Relaxed structures: monolayer Sb2Te3 on TiC(100)

The learned potential PET-MAD placed the sheet on the contact. DFT then relaxed the sheet and the contact's outer planes.

The sheet on a slab of the contact (C25Sb6Te9Ti25), relaxed in r2SCAN+rVV10:
65
Lattice="4.2633 0 0 -2.1317 11.0764 0 0 0 33.0409" pbc="T T F"
C 2.132 0 6.997
C 0 2.215 6.997
C 2.132 4.431 6.997
C 0 6.646 6.997
C 2.132 8.861 6.997
Ti 0 0 7.096
Ti 2.132 2.215 7.096
Ti 0 4.431 7.096
Ti 2.132 6.646 7.096
Ti 0 8.861 7.096
C 0 0 9.168
Ti 2.132 0 9.192
Ti 0 2.215 9.192
C 2.132 2.215 9.168
C 0 4.431 9.168
Ti 2.132 4.431 9.192
Ti 0 6.646 9.192
C 2.132 6.646 9.168
C 0 8.861 9.168
Ti 2.132 8.861 9.192
Ti 0 0 11.333
C 2.132 0 11.331
C 0 2.215 11.331
Ti 2.132 2.215 11.333
Ti 0 4.431 11.333
C 2.132 4.431 11.331
C 0 6.646 11.331
Ti 2.132 6.646 11.333
Ti 0 8.861 11.333
C 2.132 8.861 11.331
C 0 0 13.499
Ti 2.132 0 13.473
Ti 0 2.215 13.473
C 2.132 2.215 13.499
C 0 4.431 13.499
Ti 2.132 4.431 13.473
Ti 0 6.646 13.473
C 2.132 6.646 13.499
C 0 8.861 13.499
Ti 2.132 8.861 13.473
Ti 2.125 2.221 15.591
Ti 0.004 4.431 15.564
C 0.032 6.643 15.649
Ti 2.143 6.645 15.589
Ti 0.002 8.861 15.564
Ti 2.122 11.071 15.592
C 2.108 -0.001 15.661
C -0.021 2.215 15.66
C 2.142 4.44 15.653
C 2.137 8.855 15.655
Te 1.323 3.038 18.572
Te -0.95 6.786 18.582
Te 1.345 10.507 18.632
Sb 1.3 0.664 20.342
Sb 3.312 4.338 20.311
Sb 1.374 8.033 20.36
Te 3.451 1.858 22.347
Te 1.309 5.526 22.293
Te -0.897 9.223 22.337
Sb 1.294 3.071 24.331
Sb -0.89 6.762 24.326
Sb 1.329 10.474 24.31
Te 1.256 0.613 26.021
Te -0.826 4.304 26.026
Te 1.299 7.982 26.011

The sheet on a slab of the contact (C30Sb6Te9Ti30), relaxed in r2SCAN+rVV10:
75
Lattice="4.2633 0 0 -2.1317 11.0764 0 0 0 35.2105" pbc="T T F"
C 0 0 7.005
C 2.132 2.215 7.005
C 0 4.431 7.005
C 2.132 6.646 7.005
C 0 8.861 7.005
Ti 2.132 0 7.109
Ti 0 2.215 7.109
Ti 2.132 4.431 7.109
Ti 0 6.646 7.109
Ti 2.132 8.861 7.109
Ti 0 0 9.205
C 2.132 0 9.178
C 0 2.215 9.178
Ti 2.132 2.215 9.205
Ti 0 4.431 9.205
C 2.132 4.431 9.178
C 0 6.646 9.178
Ti 2.132 6.646 9.205
Ti 0 8.861 9.205
C 2.132 8.861 9.178
C 0 0 11.333
Ti 2.132 0 11.345
Ti 0 2.215 11.345
C 2.132 2.215 11.333
C 0 4.431 11.333
Ti 2.132 4.431 11.345
Ti 0 6.646 11.345
C 2.132 6.646 11.333
C 0 8.861 11.333
Ti 2.132 8.861 11.345
Ti 0 0 13.492
C 2.132 0 13.504
C 0 2.215 13.504
Ti 2.132 2.215 13.492
Ti 0 4.431 13.492
C 2.132 4.431 13.504
C 0 6.646 13.504
Ti 2.132 6.646 13.492
Ti 0 8.861 13.492
C 2.132 8.861 13.504
Ti 2.132 0 15.634
Ti 0 2.215 15.634
Ti 2.132 4.431 15.634
Ti 0 6.646 15.634
Ti 2.132 8.861 15.634
C 0 0 15.662
C 2.132 2.215 15.662
C 0 4.431 15.662
C 2.132 6.646 15.662
C 0 8.861 15.662
Ti 0.004 4.431 17.724
Ti 2.143 6.645 17.749
Ti 0.002 8.861 17.725
C 2.109 -0.001 17.827
C -0.02 2.215 17.826
Ti 2.124 2.222 17.752
C 2.142 4.439 17.818
C 0.03 6.643 17.816
C 2.137 8.855 17.819
Ti 2.122 11.071 17.752
Te 1.325 3.039 20.74
Te -0.945 6.787 20.753
Te 1.346 10.508 20.8
Sb 1.301 0.664 22.509
Sb 3.317 4.337 22.48
Sb 1.372 8.032 22.528
Te 3.452 1.86 24.513
Te 1.31 5.527 24.461
Te -0.893 9.225 24.505
Sb 1.295 3.072 26.498
Sb -0.888 6.764 26.492
Sb 1.329 10.474 26.479
Te 1.26 0.614 28.189
Te -0.826 4.306 28.193
Te 1.3 7.984 28.178
